Relaxed crystal structures

RhBO3 (R-3c), relaxed in B3LYP:
{"group": "R-3c", "cell": {"a": 4.671, "c": 14.627}, "sites": [["Rh", "6b", 0, 0, 0], ["B", "6a", 0, 0, 0.25], ["O", "18e", 0.2938, 0, 0.25]]}

TlRh15(BO3)16 (R-3), relaxed in B3LYP:
{"group": "R-3", "cell": {"a": 9.379, "c": 29.494}, "sites": [["Tl", "3a", 0, 0, 0], ["Rh", "3b", 0, 0, 0.5], ["Rh", "9e", 0.5, 0, 0], ["Rh", "9d", 0.5, 0, 0.5], ["Rh", "6c", 0, 0, 0.2496], ["Rh", "18f", 0.4975, -0.0029, 0.2486], ["B", "6c", 0, 0, 0.126], ["B", "6c", 0, 0, 0.6247], ["B", "18f", 0.4999, 0.0006, 0.1254], ["B", "18f", -0.0064, 0.4965, 0.623], ["O", "18f", 0.1454, -0.0027, 0.1261], ["O", "18f", 0.6465, 0.0009, 0.1254], ["O", "18f", 0.1463, 0.501, 0.1256], ["O", "18f", 0.6478, 0.5012, 0.125], ["O", "18f", 0.1472, 0.0011, 0.6245], ["O", "18f", 0.646, -0.0008, 0.6251], ["O", "18f", 0.137, 0.493, 0.6205], ["O", "18f", 0.649, 0.4961, 0.6251]]}

AuRh15(BO3)16 (P-1), relaxed in B3LYP:
{"group": "P-1", "cell": {"a": 11.264, "b": 11.214, "c": 11.144, "alpha": 49.44, "beta": 49.57, "gamma": 49.12}, "sites": [["Au", "1a", 0, 0, 0], ["Rh", "1b", 0, 0, 0.5], ["Rh", "1c", 0, 0.5, 0], ["Rh", "1d", 0.5, 0, 0], ["Rh", "1e", 0.5, 0.5, 0], ["Rh", "1f", 0.5, 0, 0.5], ["Rh", "1g", 0, 0.5, 0.5], ["Rh", "1h", 0.5, 0.5, 0.5], ["Rh", "2i", 0.2444, 0.252, 0.2531], ["Rh", "2i", 0.7512, 0.25, 0.2486], ["Rh", "2i", 0.2536, 0.7502, 0.2473], ["Rh", "2i", 0.2602, 0.2521, 0.7459], ["B", "2i", 0.1274, 0.1246, 0.125], ["B", "2i", 0.6085, 0.1239, 0.1303], ["B", "2i", 0.1209, 0.6242, 0.1296], ["B", "2i", 0.1255, 0.1247, 0.6268], ["B", "2i", 0.6263, 0.6246, 0.1233], ["B", "2i", 0.6299, 0.1244, 0.6219], ["B", "2i", 0.1268, 0.6278, 0.6227], ["B", "2i", 0.6231, 0.6247, 0.6264], ["O", "2i", 0.2736, 0.9768, 0.1309], ["O", "2i", 0.7419, 0.9751, 0.1274], ["O", "2i", 0.2691, 0.4793, 0.1269], ["O", "2i", 0.2712, 0.9776, 0.6313], ["O", "2i", 0.7734, 0.4772, 0.1236], ["O", "2i", 0.7759, 0.9766, 0.62], ["O", "2i", 0.274, 0.4833, 0.6215], ["O", "2i", 0.771, 0.4778, 0.6272], ["O", "2i", 0.1291, 0.2712, 0.978], ["O", "2i", 0.6188, 0.2718, 0.9819], ["O", "2i", 0.1232, 0.7714, 0.9802], ["O", "2i", 0.1223, 0.2717, 0.4813], ["O", "2i", 0.6262, 0.7717, 0.9765], ["O", "2i", 0.628, 0.2721, 0.4757], ["O", "2i", 0.1245, 0.7744, 0.4756], ["O", "2i", 0.6205, 0.7717, 0.4797], ["O", "2i", 0.9792, 0.1245, 0.2701], ["O", "2i", 0.4639, 0.1352, 0.2781], ["O", "2i", 0.9731, 0.6275, 0.2728], ["O", "2i", 0.976, 0.1262, 0.7727], ["O", "2i", 0.4798, 0.6243, 0.27], ["O", "2i", 0.4845, 0.1269, 0.7682], ["O", "2i", 0.9813, 0.6258, 0.7697], ["O", "2i", 0.4767, 0.6237, 0.7727]]}

Rh15Ir(BO3)16 (R-3), relaxed in B3LYP:
{"group": "R-3", "cell": {"a": 9.347, "c": 29.274}, "sites": [["Ir", "3a", 0, 0, 0], ["Rh", "3b", 0, 0, 0.5], ["Rh", "9e", 0.5, 0, 0], ["Rh", "9d", 0.5, 0, 0.5], ["Rh", "6c", 0, 0, 0.2499], ["Rh", "18f", 0.4999, -0.0002, 0.2499], ["B", "6c", 0, 0, 0.1251], ["B", "6c", 0, 0, 0.625], ["B", "18f", 0.5, 0.0001, 0.125], ["B", "18f", -0.0008, 0.4997, 0.6248], ["O", "18f", 0.1469, 0, 0.125], ["O", "18f", 0.6469, 0.0001, 0.125], ["O", "18f", 0.1468, 0.5001, 0.1251], ["O", "18f", 0.647, 0.5, 0.125], ["O", "18f", 0.1469, 0, 0.625], ["O", "18f", 0.647, 0.0002, 0.625], ["O", "18f", 0.1461, 0.4995, 0.6248], ["O", "18f", 0.6472, 0.4998, 0.6249]]}

Rh15(B6AsO18)(BO3)10 (R-3), relaxed in B3LYP:
{"group": "R-3", "cell": {"a": 9.36, "c": 29.405}, "sites": [["Rh", "3a", 0, 0, 0], ["Rh", "6c", 0, 0, 0.2501], ["Rh", "9d", 0.5, 0, 0.5], ["Rh", "9e", 0.5, 0, 0], ["Rh", "18f", 0.0017, 0.5001, 0.7492], ["B", "6c", 0, 0, 0.1248], ["B", "6c", 0, 0, 0.3744], ["B", "18f", 0.0005, 0.5005, 0.3748], ["B", "18f", 0.0032, 0.5018, 0.8762], ["As", "3b", 0, 0, 0.5], ["O", "18f", 0.0007, 0.3539, 0.3748], ["O", "18f", 0.0008, 0.647, 0.1251], ["O", "18f", 0.0007, 0.8535, 0.8753], ["O", "18f", 0.0017, 0.1477, 0.6257], ["O", "18f", 0.0191, 0.8325, 0.7084], ["O", "18f", 0.0187, 0.8354, 0.2082], ["O", "18f", 0.0207, 0.1868, 0.9587], ["O", "18f", 0.0213, 0.1906, 0.4557]]}

Rh16(BO3)15(NO3) (R3), relaxed in B3LYP:
{"group": "R3", "cell": {"a": 9.326, "c": 29.361}, "sites": [["N", "3a", 0, 0, 0.1394], ["Rh", "3a", 0, 0, -0.0006], ["Rh", "3a", 0, 0, 0.4996], ["Rh", "9b", 0.4999, -0.0004, 0], ["Rh", "9b", 0.5011, 0.0005, 0.5003], ["Rh", "3a", 0, 0, 0.2499], ["Rh", "3a", 0, 0, 0.7501], ["Rh", "9b", 0.4995, -0.0003, 0.25], ["Rh", "9b", 0.4988, -0.0042, 0.7494], ["B", "3a", 0, 0, 0.8751], ["B", "3a", 0, 0, 0.6251], ["B", "3a", 0, 0, 0.3759], ["B", "9b", 0.4991, -0.0003, 0.1249], ["B", "9b", 0.5009, 0.0012, 0.8753], ["B", "9b", -0.0003, 0.5001, 0.6249], ["B", "9b", 0.0001, 0.5004, 0.3744], ["O", "9b", 0.1481, 0.0126, 0.1227], ["O", "9b", 0.6465, -0.0003, 0.125], ["O", "9b", 0.1465, 0.4976, 0.1248], ["O", "9b", 0.6478, 0.5007, 0.1249], ["O", "9b", 0.1475, 0.0005, 0.6251], ["O", "9b", 0.6474, 0, 0.625], ["O", "9b", 0.1467, 0.4999, 0.6247], ["O", "9b", 0.6469, 0.4995, 0.6251], ["O", "9b", 0.8531, 0.0003, 0.8751], ["O", "9b", 0.353, -0.0002, 0.875], ["O", "9b", 0.8514, 0.4992, 0.8749], ["O", "9b", 0.3528, 0.4973, 0.8761], ["O", "9b", 0.8529, 0.0004, 0.3757], ["O", "9b", 0.3537, 0.0007, 0.3747], ["O", "9b", 0.8538, 0.5013, 0.3735], ["O", "9b", 0.3527, 0.5, 0.375]]}

Rh16(BSO2)(BO3)15 (P1), relaxed in B3LYP:
{"group": "P1", "cell": {"a": 11.235, "b": 11.235, "c": 11.156, "alpha": 49.55, "beta": 49.54, "gamma": 49.42}, "sites": [["S", "1a", 0.2816, 0.9708, 0.1169], ["Rh", "1a", -0.0006, -0.0007, 0.0004], ["Rh", "1a", 0.5143, 0.0014, 0.9936], ["Rh", "1a", -0.0034, 0.5087, -0.0022], ["Rh", "1a", -0.0007, 0.0017, 0.5001], ["Rh", "1a", 0.4991, 0.4991, -0.0001], ["Rh", "1a", 0.5002, -0.0021, 0.5016], ["Rh", "1a", -0.0022, 0.4975, 0.502], ["Rh", "1a", 0.5002, 0.5003, 0.4994], ["Rh", "1a", 0.2507, 0.2507, 0.2491], ["Rh", "1a", 0.7418, 0.2535, 0.252], ["Rh", "1a", 0.2489, 0.7357, 0.2572], ["Rh", "1a", 0.2483, 0.251, 0.7495], ["Rh", "1a", 0.7511, 0.751, 0.2501], ["Rh", "1a", 0.7527, 0.2524, 0.7479], ["Rh", "1a", 0.2522, 0.7499, 0.7481], ["Rh", "1a", 0.7498, 0.7502, 0.7506], ["B", "1a", 0.094, 0.1565, 0.1252], ["B", "1a", 0.6253, 0.1248, 0.1257], ["B", "1a", 0.1253, 0.6248, 0.1243], ["B", "1a", 0.1267, 0.1234, 0.6247], ["B", "1a", 0.6254, 0.6249, 0.1251], ["B", "1a", 0.6258, 0.1266, 0.6237], ["B", "1a", 0.1239, 0.6246, 0.626], ["B", "1a", 0.6242, 0.6259, 0.625], ["B", "1a", 0.3722, 0.368, 0.3785], ["B", "1a", 0.8753, 0.3767, 0.3734], ["B", "1a", 0.3767, 0.8767, 0.374], ["B", "1a", 0.3758, 0.3777, 0.8728], ["B", "1a", 0.8725, 0.8743, 0.3771], ["B", "1a", 0.8734, 0.3749, 0.8765], ["B", "1a", 0.3729, 0.8736, 0.8752], ["B", "1a", 0.8822, 0.8781, 0.8714], ["O", "1a", 0.7714, 0.978, 0.1278], ["O", "1a", 0.272, 0.4784, 0.1225], ["O", "1a", 0.2731, 0.9772, 0.6237], ["O", "1a", 0.7708, 0.4794, 0.125], ["O", "1a", 0.7722, 0.9794, 0.6248], ["O", "1a", 0.2708, 0.478, 0.6251], ["O", "1a", 0.7699, 0.4803, 0.625], ["O", "1a", 0.1083, 0.2916, 0.974], ["O", "1a", 0.6264, 0.2708, 0.9786], ["O", "1a", 0.125, 0.7718, 0.978], ["O", "1a", 0.1256, 0.2705, 0.4787], ["O", "1a", 0.6311, 0.7713, 0.9782], ["O", "1a", 0.6231, 0.2737, 0.478], ["O", "1a", 0.1229, 0.77, 0.4797], ["O", "1a", 0.6242, 0.7721, 0.4786], ["O", "1a", 0.9594, 0.1414, 0.2762], ["O", "1a", 0.4781, 0.125, 0.2718], ["O", "1a", 0.9793, 0.6239, 0.2713], ["O", "1a", 0.9797, 0.1244, 0.7709], ["O", "1a", 0.4789, 0.6195, 0.272], ["O", "1a", 0.4805, 0.1284, 0.7698], ["O", "1a", 0.9766, 0.6275, 0.7715], ["O", "1a", 0.4779, 0.626, 0.7714], ["O", "1a", 0.2292, 0.0226, 0.3771], ["O", "1a", 0.7262, 0.0216, 0.3776], ["O", "1a", 0.2242, 0.5096, 0.3807], ["O", "1a", 0.2271, 0.0213, 0.8681], ["O", "1a", 0.7284, 0.5228, 0.3735], ["O", "1a", 0.7403, 0.026, 0.8697], ["O", "1a", 0.2285, 0.524, 0.8724], ["O", "1a", 0.7273, 0.5218, 0.8765], ["O", "1a", 0.3775, 0.2308, 0.0187], ["O", "1a", 0.873, 0.2281, 0.0228], ["O", "1a", 0.3725, 0.7253, 0.0219], ["O", "1a", 0.3779, 0.2222, 0.5255], ["O", "1a", 0.8777, 0.7336, 0.0195], ["O", "1a", 0.8759, 0.2298, 0.5202], ["O", "1a", 0.3765, 0.7289, 0.5193], ["O", "1a", 0.8725, 0.7273, 0.5232], ["O", "1a", 0.022, 0.3774, 0.2269], ["O", "1a", 0.5168, 0.3725, 0.2304], ["O", "1a", 0.0195, 0.8725, 0.2313], ["O", "1a", 0.0202, 0.3744, 0.7296], ["O", "1a", 0.5251, 0.8768, 0.228], ["O", "1a", 0.5229, 0.3778, 0.7268], ["O", "1a", 0.0279, 0.8725, 0.7242], ["O", "1a", 0.5214, 0.8737, 0.7305]]}

Rh15B16IO48 (P-1), relaxed in B3LYP:
{"group": "P-1", "cell": {"a": 11.38, "b": 11.323, "c": 11.24, "alpha": 49.09, "beta": 49.06, "gamma": 48.63}, "sites": [["I", "1a", 0, 0, 0], ["Rh", "1b", 0, 0, 0.5], ["Rh", "1c", 0, 0.5, 0], ["Rh", "1d", 0.5, 0, 0], ["Rh", "1e", 0.5, 0.5, 0], ["Rh", "1f", 0.5, 0, 0.5], ["Rh", "1g", 0, 0.5, 0.5], ["Rh", "1h", 0.5, 0.5, 0.5], ["Rh", "2i", 0.2445, 0.2512, 0.2537], ["Rh", "2i", 0.7513, 0.2529, 0.2488], ["Rh", "2i", 0.2556, 0.749, 0.2501], ["Rh", "2i", 0.2653, 0.2531, 0.7454], ["B", "2i", 0.1294, 0.1251, 0.1266], ["B", "2i", 0.6018, 0.1253, 0.129], ["B", "2i", 0.1193, 0.6173, 0.1319], ["B", "2i", 0.1244, 0.1253, 0.6234], ["B", "2i", 0.6267, 0.6251, 0.1227], ["B", "2i", 0.6319, 0.1249, 0.621], ["B", "2i", 0.1263, 0.6286, 0.6232], ["B", "2i", 0.6221, 0.625, 0.6262], ["O", "2i", 0.2738, 0.976, 0.1378], ["O", "2i", 0.7256, 0.9764, 0.1197], ["O", "2i", 0.2698, 0.4757, 0.1295], ["O", "2i", 0.2693, 0.978, 0.633], ["O", "2i", 0.7744, 0.4781, 0.1225], ["O", "2i", 0.7771, 0.9767, 0.6173], ["O", "2i", 0.2742, 0.4856, 0.6199], ["O", "2i", 0.7704, 0.4781, 0.6267], ["O", "2i", 0.1342, 0.2707, 0.9787], ["O", "2i", 0.6206, 0.2719, 0.9809], ["O", "2i", 0.1168, 0.7625, 0.9821], ["O", "2i", 0.1226, 0.2727, 0.4799], ["O", "2i", 0.6242, 0.7723, 0.9763], ["O", "2i", 0.6284, 0.2726, 0.4758], ["O", "2i", 0.124, 0.775, 0.4767], ["O", "2i", 0.6184, 0.7721, 0.4794], ["O", "2i", 0.9791, 0.1274, 0.27], ["O", "2i", 0.4612, 0.1394, 0.2793], ["O", "2i", 0.9712, 0.6265, 0.2746], ["O", "2i", 0.9714, 0.1259, 0.7678], ["O", "2i", 0.4819, 0.6229, 0.2704], ["O", "2i", 0.4871, 0.1297, 0.7675], ["O", "2i", 0.9809, 0.6253, 0.7704], ["O", "2i", 0.4757, 0.6229, 0.7732]]}

BiRh15(BO3)16 (R-3), relaxed in B3LYP:
{"group": "R-3", "cell": {"a": 9.392, "c": 29.671}, "sites": [["Bi", "3a", 0, 0, 0], ["Rh", "3b", 0, 0, 0.5], ["Rh", "9e", 0.5, 0, 0], ["Rh", "9d", 0.5, 0, 0.5], ["Rh", "6c", 0, 0, 0.2495], ["Rh", "18f", 0.496, -0.0043, 0.2478], ["B", "6c", 0, 0, 0.1267], ["B", "6c", 0, 0, 0.6244], ["B", "18f", 0.4998, 0.0009, 0.1257], ["B", "18f", -0.0092, 0.4949, 0.6219], ["O", "18f", 0.1444, -0.0044, 0.1269], ["O", "18f", 0.6462, 0.0012, 0.1258], ["O", "18f", 0.1462, 0.5016, 0.1259], ["O", "18f", 0.6484, 0.5021, 0.1248], ["O", "18f", 0.1476, 0.0018, 0.6241], ["O", "18f", 0.6452, -0.0018, 0.6253], ["O", "18f", 0.133, 0.4911, 0.6178], ["O", "18f", 0.6498, 0.4943, 0.6253]]}
